Relaxed structures from a DFT study of HF adsorbed on hydroxylated α-Al2O3(0001), with 5.1 terminal OH and 5.1 bridging OH per nm²

They can include metastable forms and reference structures, such as a clean host or a free molecule. Learned potentials proposed many of the starting structures, and made any amorphous part.

A slab (Al56FH29O98), relaxed in r2SCAN+rVV10 with the first 56 atoms held:
184
Lattice="12.5758 0 0 -6.2879 10.891 0 0 0 29" pbc="T T F"
H 12.078 0.426 5.001
H 7.579 1.984 5.002
H 3.086 3.545 5.004
H -1.402 5.098 5.001
H 6.686 6.653 5.001
H 2.189 8.203 5
H -2.3 9.76 5
O 7.993 1.371 5.608
O 3.509 2.935 5.607
O -0.982 4.489 5.608
O 7.103 6.043 5.608
O 2.608 7.595 5.608
O -1.886 9.149 5.608
O 6.199 10.703 5.608
H 1.772 1.181 7.071
H 9.855 2.739 7.071
H 5.361 4.297 7.069
H 0.868 5.855 7.068
H -3.622 7.409 7.069
H 4.464 8.963 7.069
H -0.028 10.52 7.068
Al 7.934 1.521 7.303
Al 3.443 3.078 7.303
Al -1.048 4.633 7.303
Al 7.036 6.189 7.303
Al 2.545 7.744 7.303
Al -1.947 9.3 7.302
Al 6.138 10.855 7.303
O 1.209 1.086 7.858
O 9.293 2.642 7.858
O 4.803 4.198 7.859
O 0.311 5.755 7.858
O -4.18 7.31 7.858
O 3.904 8.866 7.857
O -0.588 10.422 7.856
O 10.981 0.625 8.012
O 3.784 1.529 8.037
O 6.489 2.181 8.012
O -0.707 3.085 8.038
O 1.997 3.737 8.011
O 7.378 4.64 8.038
O -2.493 5.293 8.012
O 2.887 6.196 8.038
O 5.591 6.848 8.012
O -1.605 7.752 8.038
O 1.1 8.405 8.012
O 6.479 9.307 8.038
O -3.392 9.96 8.012
O 1.988 10.864 8.038
Al 5.336 1.127 8.858
Al 0.845 2.683 8.858
Al 8.929 4.239 8.858
Al 4.438 5.795 8.858
Al -0.054 7.351 8.858
Al -4.545 8.906 8.858
Al 3.539 10.462 8.858
Al 2.733 0.52 9.202
Al 10.816 2.076 9.202
Al 6.326 3.633 9.204
Al 1.834 5.188 9.201
Al -2.658 6.744 9.203
Al 5.429 8.299 9.204
Al 0.936 9.856 9.202
O 4.306 0.079 10.096
O 6.746 0.548 10.128
O 9.606 0.964 10.14
O -0.188 1.636 10.094
O 2.255 2.105 10.125
O 5.116 2.521 10.141
O 7.896 3.192 10.101
O 10.337 3.659 10.128
O 0.624 4.076 10.14
O 3.407 4.747 10.097
O 5.85 5.218 10.136
O 8.709 5.631 10.143
O -1.084 6.302 10.096
O 1.358 6.771 10.129
O 4.22 7.186 10.143
O 6.999 7.856 10.1
O -3.136 8.327 10.128
O -0.272 8.744 10.139
O 2.508 9.414 10.098
O 4.947 9.883 10.126
O -4.765 10.299 10.137
Al 12.56 0.005 10.948
Al 3.577 3.116 10.95
Al 8.069 1.56 10.955
Al -0.916 4.671 10.952
Al 7.175 6.229 10.969
Al 2.681 7.784 10.954
Al -1.812 9.338 10.954
Al 5.406 1.029 11.462
Al 0.911 2.587 11.458
Al 8.994 4.143 11.465
Al 4.511 5.701 11.463
Al 0.017 7.255 11.458
Al -4.476 8.812 11.463
Al 3.609 10.364 11.463
O 8.358 0.068 12.277
O 11.217 0.492 12.284
O 1.083 0.96 12.308
O 3.867 1.622 12.274
O 6.729 2.043 12.288
O 9.169 2.511 12.321
O -0.626 3.182 12.276
O 2.239 3.599 12.282
O 4.681 4.072 12.327
O 7.46 4.743 12.29
O -2.254 5.154 12.287
O 0.186 5.623 12.316
O 2.97 6.291 12.278
O 5.83 6.714 12.311
O 8.269 7.179 12.321
O -1.519 7.85 12.267
O 1.341 8.265 12.288
O 3.782 8.731 12.322
O 6.556 9.405 12.264
O -3.148 9.825 12.285
O -0.708 10.291 12.32
Al 2.652 0.511 13.22
Al 10.739 2.069 13.221
Al 6.257 3.624 13.223
Al 1.753 5.181 13.206
Al -2.731 6.737 13.209
Al 5.358 8.299 13.233
Al 0.861 9.849 13.221
Al 3.645 3.01 13.543
Al 6.335 10.802 13.538
Al 8.136 1.46 13.555
Al -0.847 4.574 13.553
Al 7.244 6.155 13.585
Al 2.744 7.691 13.55
Al -1.737 9.244 13.553
O -4.697 10.398 14.344
O 6.978 0.41 14.404
O 9.685 1.055 14.384
O 2.491 1.966 14.396
O 5.191 2.613 14.374
O -1.998 3.522 14.408
O 0.708 4.167 14.374
O 6.093 5.079 14.427
O 8.798 5.722 14.384
O 1.599 6.629 14.406
O 4.29 7.28 14.39
O -2.892 8.178 14.379
O -0.187 8.83 14.376
O 5.184 9.751 14.388
O -0.315 1.501 14.564
O 7.767 3.052 14.564
O 3.272 4.601 14.566
O -1.206 6.165 14.562
O 6.9 7.747 14.62
O 2.384 9.282 14.569
O -2.106 10.814 14.604
Al 5.532 1.069 15.122
Al 1.047 2.617 15.112
Al 9.129 4.173 15.119
Al 4.622 5.72 15.064
Al 0.15 7.286 15.116
Al -4.306 8.882 15.112
Al 3.75 10.4 15.122
H 2.687 4.507 15.336
H -1.779 6.074 15.341
H 11.705 1.388 15.354
H 7.233 2.924 15.367
H 6.346 7.724 15.447
H 1.829 9.175 15.359
H -2.629 10.635 15.413
O -4.001 9.332 16.732
O 5.559 1.31 16.809
O 1.024 2.791 16.807
O 9.047 4.298 16.815
O 4.533 5.816 16.811
O 0.093 7.44 16.811
O 3.753 10.515 16.822
F 5.714 7.898 16.973
H 5.193 7.035 17.056
H 4.281 9.894 17.328
H 5.953 0.697 17.429
H 1.409 2.144 17.399
H 9.463 3.684 17.418
H 4.861 5.104 17.367
H 0.473 6.813 17.424
H -3.62 8.747 17.386

A slab (Al56FH29O98), relaxed in r2SCAN+rVV10 with the first 56 atoms held:
184
Lattice="12.5758 0 0 -6.2879 10.891 0 0 0 29" pbc="T T F"
H 12.078 0.426 5.001
H 7.579 1.984 5.002
H 3.086 3.545 5.004
H -1.402 5.098 5.001
H 6.686 6.653 5.001
H 2.189 8.203 5
H -2.3 9.76 5
O 7.993 1.371 5.608
O 3.509 2.935 5.607
O -0.982 4.489 5.608
O 7.103 6.043 5.608
O 2.608 7.595 5.608
O -1.886 9.149 5.608
O 6.199 10.703 5.608
H 1.772 1.181 7.071
H 9.855 2.739 7.071
H 5.361 4.297 7.069
H 0.868 5.855 7.068
H -3.622 7.409 7.069
H 4.464 8.963 7.069
H -0.028 10.52 7.068
Al 7.934 1.521 7.303
Al 3.443 3.078 7.303
Al -1.048 4.633 7.303
Al 7.036 6.189 7.303
Al 2.545 7.744 7.303
Al -1.947 9.3 7.302
Al 6.138 10.855 7.303
O 1.209 1.086 7.858
O 9.293 2.642 7.858
O 4.803 4.198 7.859
O 0.311 5.755 7.858
O -4.18 7.31 7.858
O 3.904 8.866 7.857
O -0.588 10.422 7.856
O 10.981 0.625 8.012
O 3.784 1.529 8.037
O 6.489 2.181 8.012
O -0.707 3.085 8.038
O 1.997 3.737 8.011
O 7.378 4.64 8.038
O -2.493 5.293 8.012
O 2.887 6.196 8.038
O 5.591 6.848 8.012
O -1.605 7.752 8.038
O 1.1 8.405 8.012
O 6.479 9.307 8.038
O -3.392 9.96 8.012
O 1.988 10.864 8.038
Al 5.336 1.127 8.858
Al 0.845 2.683 8.858
Al 8.929 4.239 8.858
Al 4.438 5.795 8.858
Al -0.054 7.351 8.858
Al -4.545 8.906 8.858
Al 3.539 10.462 8.858
Al 2.731 0.52 9.202
Al 10.817 2.077 9.205
Al 6.325 3.632 9.201
Al 1.833 5.188 9.202
Al -2.656 6.744 9.204
Al 5.427 8.3 9.202
Al 0.936 9.855 9.202
O 4.303 0.08 10.094
O 6.746 0.549 10.125
O 9.607 0.965 10.141
O -0.188 1.636 10.1
O 2.253 2.103 10.128
O 5.115 2.52 10.14
O 7.899 3.192 10.097
O 10.341 3.662 10.136
O 0.624 4.075 10.143
O 3.407 4.746 10.095
O 5.849 5.215 10.129
O 8.711 5.63 10.143
O -1.086 6.3 10.1
O 1.355 6.771 10.128
O 4.219 7.188 10.139
O 6.999 7.858 10.098
O -3.137 8.328 10.126
O -0.273 8.744 10.137
O 2.509 9.414 10.097
O 4.949 9.883 10.129
O -4.767 10.299 10.139
Al 8.068 1.56 10.949
Al -1.812 9.34 10.949
Al 12.561 0.004 10.955
Al 3.575 3.115 10.952
Al -0.91 4.673 10.968
Al 7.173 6.228 10.954
Al 2.68 7.782 10.954
Al 5.402 1.031 11.458
Al 0.91 2.587 11.465
Al 9.002 4.145 11.463
Al 4.508 5.699 11.458
Al 0.015 7.256 11.463
Al -4.475 8.808 11.463
Al 3.61 10.364 11.462
O 8.358 0.066 12.274
O 11.22 0.487 12.288
O 1.085 0.955 12.321
O 3.865 1.626 12.276
O 6.73 2.043 12.282
O 9.172 2.516 12.326
O -0.625 3.187 12.289
O 2.237 3.598 12.287
O 4.678 4.067 12.316
O 7.461 4.735 12.278
O -2.255 5.157 12.311
O 0.185 5.623 12.321
O 2.972 6.294 12.267
O 5.832 6.709 12.289
O 8.273 7.175 12.322
O -1.529 7.849 12.265
O 1.344 8.269 12.285
O 3.783 8.735 12.32
O 6.562 9.403 12.277
O -3.155 9.827 12.284
O -0.713 10.295 12.308
Al 2.655 0.513 13.221
Al 10.748 2.068 13.223
Al 6.245 3.625 13.207
Al 1.761 5.181 13.21
Al -2.727 6.743 13.233
Al 5.353 8.293 13.221
Al 0.855 9.846 13.22
Al 8.136 1.455 13.543
Al -1.749 9.246 13.538
Al 3.644 3.018 13.553
Al -0.841 4.598 13.584
Al 7.235 6.136 13.551
Al 2.754 7.687 13.553
Al 6.34 10.795 13.555
O -0.205 8.842 14.345
O 6.983 0.41 14.396
O 9.682 1.058 14.374
O 2.493 1.966 14.408
O 5.198 2.611 14.375
O -1.992 3.524 14.426
O 0.713 4.166 14.384
O 6.09 5.074 14.406
O 8.781 5.724 14.39
O 1.6 6.622 14.38
O 4.304 7.274 14.377
O -2.9 8.195 14.388
O 5.182 9.745 14.405
O -4.688 10.391 14.385
O -0.317 1.496 14.563
O 7.763 3.045 14.566
O 3.285 4.61 14.56
O -1.186 6.191 14.618
O 6.875 7.726 14.568
O 2.385 9.259 14.602
O -2.112 10.836 14.564
Al 5.539 1.062 15.111
Al 1.045 2.617 15.119
Al 9.114 4.163 15.064
Al 4.641 5.729 15.116
Al 0.184 7.325 15.112
Al -4.334 8.844 15.122
Al 3.735 10.404 15.121
H 7.18 2.949 15.337
H 2.713 4.519 15.341
H 11.723 1.371 15.365
H -1.739 6.166 15.444
H 6.318 7.621 15.358
H 1.861 9.084 15.41
H -2.666 10.723 15.355
O 0.477 7.765 16.737
O 5.516 1.234 16.806
O 0.961 2.741 16.814
O 9.024 4.255 16.811
O 4.579 5.88 16.811
O -4.332 8.955 16.821
O 3.754 10.64 16.809
F -2.367 6.337 16.982
H -2.889 5.478 17.064
H -3.803 8.334 17.327
H 5.902 0.588 17.398
H 1.375 2.125 17.417
H 9.349 3.54 17.363
H 4.959 5.251 17.422
H 0.851 7.176 17.391
H 4.145 10.025 17.429

A slab (Al56FH29O98), relaxed in r2SCAN+rVV10 with the first 56 atoms held:
184
Lattice="12.5758 0 0 -6.2879 10.891 0 0 0 29" pbc="T T F"
H 12.078 0.426 5.001
H 7.579 1.984 5.002
H 3.086 3.545 5.004
H -1.402 5.098 5.001
H 6.686 6.653 5.001
H 2.189 8.203 5
H -2.3 9.76 5
O 7.993 1.371 5.608
O 3.509 2.935 5.607
O -0.982 4.489 5.608
O 7.103 6.043 5.608
O 2.608 7.595 5.608
O -1.886 9.149 5.608
O 6.199 10.703 5.608
H 1.772 1.181 7.071
H 9.855 2.739 7.071
H 5.361 4.297 7.069
H 0.868 5.855 7.068
H -3.622 7.409 7.069
H 4.464 8.963 7.069
H -0.028 10.52 7.068
Al 7.934 1.521 7.303
Al 3.443 3.078 7.303
Al -1.048 4.633 7.303
Al 7.036 6.189 7.303
Al 2.545 7.744 7.303
Al -1.947 9.3 7.302
Al 6.138 10.855 7.303
O 1.209 1.086 7.858
O 9.293 2.642 7.858
O 4.803 4.198 7.859
O 0.311 5.755 7.858
O -4.18 7.31 7.858
O 3.904 8.866 7.857
O -0.588 10.422 7.856
O 10.981 0.625 8.012
O 3.784 1.529 8.037
O 6.489 2.181 8.012
O -0.707 3.085 8.038
O 1.997 3.737 8.011
O 7.378 4.64 8.038
O -2.493 5.293 8.012
O 2.887 6.196 8.038
O 5.591 6.848 8.012
O -1.605 7.752 8.038
O 1.1 8.405 8.012
O 6.479 9.307 8.038
O -3.392 9.96 8.012
O 1.988 10.864 8.038
Al 5.336 1.127 8.858
Al 0.845 2.683 8.858
Al 8.929 4.239 8.858
Al 4.438 5.795 8.858
Al -0.054 7.351 8.858
Al -4.545 8.906 8.858
Al 3.539 10.462 8.858
Al 2.732 0.521 9.203
Al 10.817 2.076 9.203
Al 6.325 3.632 9.203
Al 1.834 5.189 9.202
Al -2.657 6.744 9.203
Al 5.426 8.3 9.202
Al 0.936 9.856 9.203
O 4.304 0.079 10.099
O 6.745 0.548 10.128
O 9.607 0.964 10.14
O -0.187 1.636 10.096
O 2.255 2.105 10.127
O 5.116 2.52 10.14
O 7.898 3.19 10.098
O 10.339 3.66 10.128
O 0.624 4.076 10.14
O 3.406 4.747 10.097
O 5.847 5.215 10.128
O 8.709 5.633 10.14
O -1.086 6.304 10.099
O 1.356 6.772 10.128
O 4.218 7.188 10.14
O 7 7.858 10.098
O -3.135 8.328 10.13
O -0.275 8.743 10.142
O 2.508 9.414 10.097
O 4.95 9.883 10.127
O -4.764 10.298 10.14
Al 12.56 0.006 10.951
Al 8.069 1.559 10.956
Al 3.578 3.117 10.955
Al -0.913 4.672 10.954
Al 7.171 6.226 10.952
Al 2.678 7.784 10.954
Al -1.811 9.34 10.957
Al 5.407 1.03 11.463
Al 0.914 2.589 11.461
Al 9 4.139 11.462
Al 4.507 5.698 11.461
Al 0.015 7.255 11.463
Al -4.475 8.809 11.459
Al 3.608 10.368 11.461
O 8.357 0.07 12.274
O 11.223 0.487 12.285
O 1.088 0.955 12.313
O 3.867 1.628 12.275
O 6.73 2.044 12.288
O 9.173 2.511 12.321
O -0.624 3.181 12.277
O 2.239 3.601 12.286
O 4.679 4.068 12.319
O 7.461 4.737 12.273
O -2.254 5.154 12.287
O 0.188 5.624 12.318
O 2.969 6.295 12.276
O 5.833 6.712 12.286
O 8.275 7.183 12.327
O -1.526 7.849 12.283
O 1.338 8.267 12.289
O 3.78 8.736 12.316
O 6.563 9.404 12.276
O -3.153 9.821 12.294
O -0.71 10.29 12.322
Al 2.658 0.523 13.214
Al 10.745 2.068 13.23
Al 6.25 3.623 13.218
Al 1.76 5.184 13.219
Al -2.728 6.731 13.224
Al 5.347 8.297 13.21
Al 0.865 9.848 13.228
Al 7.238 6.126 13.548
Al -6.238 10.805 13.547
Al 8.143 1.463 13.555
Al 3.645 3.023 13.556
Al -0.841 4.574 13.552
Al 2.75 7.69 13.555
Al -1.741 9.247 13.556
O 6.986 0.414 14.404
O 9.691 1.051 14.375
O 2.488 1.972 14.405
O 5.196 2.615 14.379
O -1.997 3.526 14.406
O 0.711 4.175 14.375
O 6.086 5.077 14.4
O 8.787 5.727 14.379
O 1.597 6.639 14.409
O 4.304 7.281 14.374
O -2.892 8.194 14.427
O -0.197 8.837 14.383
O 5.194 9.748 14.406
O -4.684 10.398 14.374
O -0.308 1.498 14.554
O 7.776 3.058 14.567
O 3.283 4.617 14.566
O -1.213 6.17 14.556
O 6.871 7.718 14.571
O 2.38 9.283 14.556
O -2.109 10.846 14.561
Al 5.544 1.071 15.119
Al 1.04 2.63 15.125
Al 9.135 4.182 15.119
Al 4.643 5.735 15.117
Al 0.148 7.29 15.119
Al -4.356 8.845 15.07
Al 3.745 10.397 15.128
H 6.285 7.629 15.341
H -2.672 10.763 15.347
H 11.768 1.354 15.376
H 7.22 2.954 15.358
H 2.726 4.516 15.357
H -1.743 6.052 15.362
H 1.866 9.16 15.371
O 5.489 1.205 16.814
O 0.943 2.803 16.811
O 9.079 4.35 16.812
O 4.609 5.893 16.809
O 0.037 7.404 16.812
O -4.487 9.066 16.786
O 3.573 10.41 16.816
H -5.435 10.154 17.18
F -6.075 10.885 17.311
H 5.948 0.615 17.41
H 1.007 2.043 17.393
H 9.509 3.755 17.423
H 4.981 5.257 17.418
H 0.485 6.822 17.424
H 4.324 10.309 17.402
H -4.149 8.473 17.458

A slab (Al56FH29O98), relaxed in r2SCAN+rVV10 with the first 56 atoms held:
184
Lattice="12.5758 0 0 -6.2879 10.891 0 0 0 29" pbc="T T F"
H 12.078 0.426 5.001
H 7.579 1.984 5.002
H 3.086 3.545 5.004
H -1.402 5.098 5.001
H 6.686 6.653 5.001
H 2.189 8.203 5
H -2.3 9.76 5
O 7.993 1.371 5.608
O 3.509 2.935 5.607
O -0.982 4.489 5.608
O 7.103 6.043 5.608
O 2.608 7.595 5.608
O -1.886 9.149 5.608
O 6.199 10.703 5.608
H 1.772 1.181 7.071
H 9.855 2.739 7.071
H 5.361 4.297 7.069
H 0.868 5.855 7.068
H -3.622 7.409 7.069
H 4.464 8.963 7.069
H -0.028 10.52 7.068
Al 7.934 1.521 7.303
Al 3.443 3.078 7.303
Al -1.048 4.633 7.303
Al 7.036 6.189 7.303
Al 2.545 7.744 7.303
Al -1.947 9.3 7.302
Al 6.138 10.855 7.303
O 1.209 1.086 7.858
O 9.293 2.642 7.858
O 4.803 4.198 7.859
O 0.311 5.755 7.858
O -4.18 7.31 7.858
O 3.904 8.866 7.857
O -0.588 10.422 7.856
O 10.981 0.625 8.012
O 3.784 1.529 8.037
O 6.489 2.181 8.012
O -0.707 3.085 8.038
O 1.997 3.737 8.011
O 7.378 4.64 8.038
O -2.493 5.293 8.012
O 2.887 6.196 8.038
O 5.591 6.848 8.012
O -1.605 7.752 8.038
O 1.1 8.405 8.012
O 6.479 9.307 8.038
O -3.392 9.96 8.012
O 1.988 10.864 8.038
Al 5.336 1.127 8.858
Al 0.845 2.683 8.858
Al 8.929 4.239 8.858
Al 4.438 5.795 8.858
Al -0.054 7.351 8.858
Al -4.545 8.906 8.858
Al 3.539 10.462 8.858
Al 2.731 0.52 9.202
Al 10.817 2.076 9.203
Al 6.325 3.632 9.203
Al 1.833 5.189 9.201
Al -2.657 6.745 9.204
Al 5.428 8.299 9.203
Al 0.935 9.856 9.202
O 4.302 0.081 10.097
O 6.744 0.549 10.125
O 9.607 0.965 10.14
O -0.186 1.634 10.098
O 2.254 2.103 10.129
O 5.114 2.519 10.142
O 7.898 3.192 10.097
O 10.34 3.663 10.132
O 0.625 4.073 10.138
O 3.407 4.746 10.097
O 5.849 5.215 10.13
O 8.711 5.631 10.144
O -1.088 6.303 10.097
O 1.355 6.773 10.124
O 4.219 7.188 10.139
O 7.002 7.856 10.101
O -3.135 8.327 10.13
O -0.276 8.743 10.141
O 2.509 9.415 10.096
O 4.949 9.883 10.127
O -4.765 10.299 10.14
Al 8.066 1.562 10.95
Al 12.562 0.001 10.952
Al 3.576 3.117 10.955
Al -0.91 4.676 10.952
Al 7.174 6.226 10.959
Al 2.678 7.782 10.953
Al -1.813 9.341 10.953
Al 5.4 1.032 11.46
Al 0.912 2.586 11.46
Al 9.002 4.148 11.464
Al 4.509 5.698 11.459
Al 0.011 7.257 11.463
Al -4.472 8.801 11.468
Al 3.608 10.364 11.46
O 8.357 0.068 12.273
O 11.221 0.487 12.284
O 1.087 0.959 12.326
O 3.861 1.626 12.284
O 6.727 2.043 12.284
O 9.17 2.514 12.319
O -0.627 3.182 12.276
O 2.238 3.596 12.287
O 4.678 4.067 12.319
O 7.462 4.737 12.282
O -2.254 5.159 12.309
O 0.193 5.619 12.296
O 2.973 6.297 12.267
O 5.833 6.71 12.289
O 8.279 7.175 12.337
O -1.528 7.839 12.287
O 1.342 8.269 12.282
O 3.781 8.736 12.318
O 6.563 9.404 12.274
O -3.155 9.822 12.29
O -0.716 10.294 12.308
Al 2.656 0.512 13.227
Al 10.741 2.07 13.213
Al 6.247 3.624 13.218
Al 1.76 5.191 13.201
Al 5.351 8.293 13.217
Al 0.855 9.849 13.216
Al -2.722 6.732 13.281
Al 8.137 1.458 13.545
Al -0.84 4.593 13.544
Al -1.751 9.245 13.544
Al 6.337 10.794 13.549
Al 3.642 3.022 13.558
Al 7.236 6.135 13.555
Al 2.75 7.691 13.555
O -0.202 8.846 14.344
O 6.982 0.413 14.398
O 9.686 1.056 14.372
O 2.489 1.973 14.433
O 5.192 2.613 14.38
O -1.993 3.527 14.412
O 0.712 4.17 14.358
O 6.085 5.077 14.407
O 8.773 5.727 14.409
O 1.595 6.631 14.386
O 4.302 7.279 14.378
O -2.896 8.201 14.42
O 5.182 9.745 14.399
O -4.691 10.395 14.382
O -0.322 1.494 14.562
O 7.765 3.05 14.553
O 3.28 4.619 14.557
O -1.161 6.136 14.615
O 6.871 7.729 14.569
O 2.381 9.269 14.588
O -2.116 10.842 14.557
Al 5.538 1.064 15.113
Al 1.023 2.626 15.089
Al 9.12 4.168 15.081
Al 4.64 5.734 15.117
Al 0.158 7.321 15.106
Al -4.346 8.851 15.124
Al 3.737 10.401 15.119
H 11.687 1.392 15.345
H 2.701 4.544 15.333
H 7.222 2.933 15.351
H 6.306 7.634 15.353
H 1.849 9.117 15.392
H -2.656 10.727 15.358
H -1.35 5.732 15.527
F 8.948 4.096 16.746
O 5.474 1.201 16.809
O 0.797 2.901 16.773
O 4.58 5.871 16.813
O 0.331 7.725 16.754
O -4.418 9.007 16.818
O 3.748 10.595 16.809
H -0.457 4.268 16.953
O -1.102 5.008 16.971
H -1.93 4.627 17.302
H 5.915 0.591 17.399
H 4.983 5.246 17.414
H 0.492 7.079 17.44
H -3.964 8.429 17.428
H 4.121 9.958 17.417
H 1.072 2.322 17.483
